Relaxed surfaces of TiHfSb (I4/mmm)

Miller indices refer to the conventional cell with roughly a = 4.0 Å, c = 14.8 Å. A slab's termination, or an adsorbate's site, needn't be the most stable one. Unless it was free, the lattice is the bulk crystal's, which may come from another functional.

A (001) slab (4 Hf, 4 Sb and 4 Ti atoms), relaxed in r2SCAN:
12
Lattice="3.958 0 0 0 3.958 0 0 0 28.2294" pbc="T T F"
Hf 0 0 8.042
Sb 1.979 1.979 8.1
Ti 1.979 0 10.253
Ti 0 1.979 10.253
Sb 1.979 1.979 12.299
Hf 0 0 13.014
Hf 1.979 1.979 15.216
Sb 0 0 15.931
Ti 1.979 0 17.977
Ti 0 1.979 17.977
Sb 0 0 20.13
Hf 1.979 1.979 20.187

A (001) slab with F added as an adsorbate (1 F, 16 Hf, 16 Sb and 16 Ti atoms), relaxed in r2SCAN with the first 24 atoms held:
49
Lattice="7.916 0 0 0 7.916 0 0 0 28.2294" pbc="T T F"
Hf 0 0 6.792
Hf 3.958 0 6.792
Sb 1.979 1.979 6.85
Sb 5.937 1.979 6.85
Hf 0 3.958 6.792
Hf 3.958 3.958 6.792
Sb 1.979 5.937 6.85
Sb 5.937 5.937 6.85
Ti 1.979 0 9.003
Ti 5.937 0 9.003
Ti 0 1.979 9.003
Ti 3.958 1.979 9.003
Ti 1.979 3.958 9.003
Ti 5.937 3.958 9.003
Ti 0 5.937 9.003
Ti 3.958 5.937 9.003
Sb 1.979 1.979 11.049
Sb 5.937 1.979 11.049
Sb 1.979 5.937 11.049
Sb 5.937 5.937 11.049
Hf 0 0 11.764
Hf 3.958 0 11.764
Hf 0 3.958 11.764
Hf 3.958 3.958 11.764
Hf 1.979 1.979 13.961
Hf 5.937 1.979 13.983
Hf 1.979 5.937 13.969
Hf 5.937 5.937 13.961
Sb 0.002 3.96 14.691
Sb 3.956 3.96 14.691
Sb 0.002 7.914 14.691
Sb 3.956 7.914 14.691
Ti 1.979 0.012 16.736
Ti 5.937 0.005 16.729
Ti 3.963 1.979 16.729
Ti 7.911 1.979 16.729
Ti 1.979 3.946 16.736
Ti 5.937 3.953 16.729
Ti 3.97 5.937 16.736
Ti 7.904 5.937 16.736
Sb 3.976 0.018 18.858
Sb 7.898 0.018 18.858
Sb 3.976 3.94 18.858
Sb 7.898 3.94 18.858
Hf 1.979 5.937 18.945
Hf 1.979 1.979 18.979
Hf 5.937 5.937 18.979
Hf 5.937 1.979 19.467
F 5.937 1.979 21.379

A (001) slab with F added as an adsorbate (1 F, 16 Hf, 16 Sb and 16 Ti atoms), relaxed in r2SCAN with the first 24 atoms held:
49
Lattice="7.916 0 0 0 7.916 0 0 0 28.2294" pbc="T T F"
Hf 0 0 6.792
Hf 3.958 0 6.792
Sb 1.979 1.979 6.85
Sb 5.937 1.979 6.85
Hf 0 3.958 6.792
Hf 3.958 3.958 6.792
Sb 1.979 5.937 6.85
Sb 5.937 5.937 6.85
Ti 1.979 0 9.003
Ti 5.937 0 9.003
Ti 0 1.979 9.003
Ti 3.958 1.979 9.003
Ti 1.979 3.958 9.003
Ti 5.937 3.958 9.003
Ti 0 5.937 9.003
Ti 3.958 5.937 9.003
Sb 1.979 1.979 11.049
Sb 5.937 1.979 11.049
Sb 1.979 5.937 11.049
Sb 5.937 5.937 11.049
Hf 0 0 11.764
Hf 3.958 0 11.764
Hf 0 3.958 11.764
Hf 3.958 3.958 11.764
Hf 2.029 1.971 13.971
Hf 5.887 1.971 13.971
Hf 1.924 5.929 13.965
Hf 5.992 5.929 13.965
Sb 0 0.051 14.696
Sb 0 3.891 14.696
Sb 3.958 3.993 14.685
Sb 3.958 7.865 14.685
Ti 0 5.929 16.573
Ti 2.016 0.01 16.729
Ti 5.9 0.01 16.729
Ti 3.958 1.971 16.682
Ti 2.016 3.932 16.729
Ti 5.9 3.932 16.729
Ti 3.958 5.929 16.811
Ti 0 1.971 16.857
Sb 0 4.178 18.693
Sb 0 7.68 18.693
Sb 3.958 0.21 18.937
Sb 3.958 3.732 18.936
Hf 2.181 5.929 18.987
Hf 5.735 5.929 18.987
Hf 1.653 1.971 19.281
Hf 6.263 1.971 19.281
F 0 1.971 20.735

A (001) slab (16 Hf, 16 Sb and 16 Ti atoms), relaxed in r2SCAN with the first 24 atoms held:
48
Lattice="7.916 0 0 0 7.916 0 0 0 28.2294" pbc="T T F"
Hf 0 0 6.792
Hf 3.958 0 6.792
Sb 1.979 1.979 6.85
Sb 5.937 1.979 6.85
Hf 0 3.958 6.792
Hf 3.958 3.958 6.792
Sb 1.979 5.937 6.85
Sb 5.937 5.937 6.85
Ti 1.979 0 9.003
Ti 5.937 0 9.003
Ti 0 1.979 9.003
Ti 3.958 1.979 9.003
Ti 1.979 3.958 9.003
Ti 5.937 3.958 9.003
Ti 0 5.937 9.003
Ti 3.958 5.937 9.003
Sb 1.979 1.979 11.049
Sb 5.937 1.979 11.049
Sb 1.979 5.937 11.049
Sb 5.937 5.937 11.049
Hf 0 0 11.764
Hf 3.958 0 11.764
Hf 0 3.958 11.764
Hf 3.958 3.958 11.764
Hf 1.979 1.979 13.972
Hf 5.937 1.979 13.974
Hf 1.979 5.937 13.971
Hf 5.937 5.937 13.972
Sb 0.002 3.96 14.688
Sb 3.956 3.96 14.688
Sb 0.002 7.914 14.688
Sb 3.956 7.914 14.688
Ti 5.937 -0.001 16.731
Ti 0.001 1.979 16.731
Ti 3.957 1.979 16.731
Ti 1.979 3.959 16.739
Ti 5.937 3.959 16.731
Ti 0.001 5.937 16.739
Ti 3.957 5.937 16.739
Ti 1.979 7.915 16.739
Sb 3.96 0.002 18.892
Sb 7.914 0.002 18.892
Hf 1.979 1.979 18.939
Hf 5.937 1.979 18.94
Sb 3.96 3.956 18.892
Sb 7.914 3.956 18.892
Hf 1.979 5.937 18.938
Hf 5.937 5.937 18.939
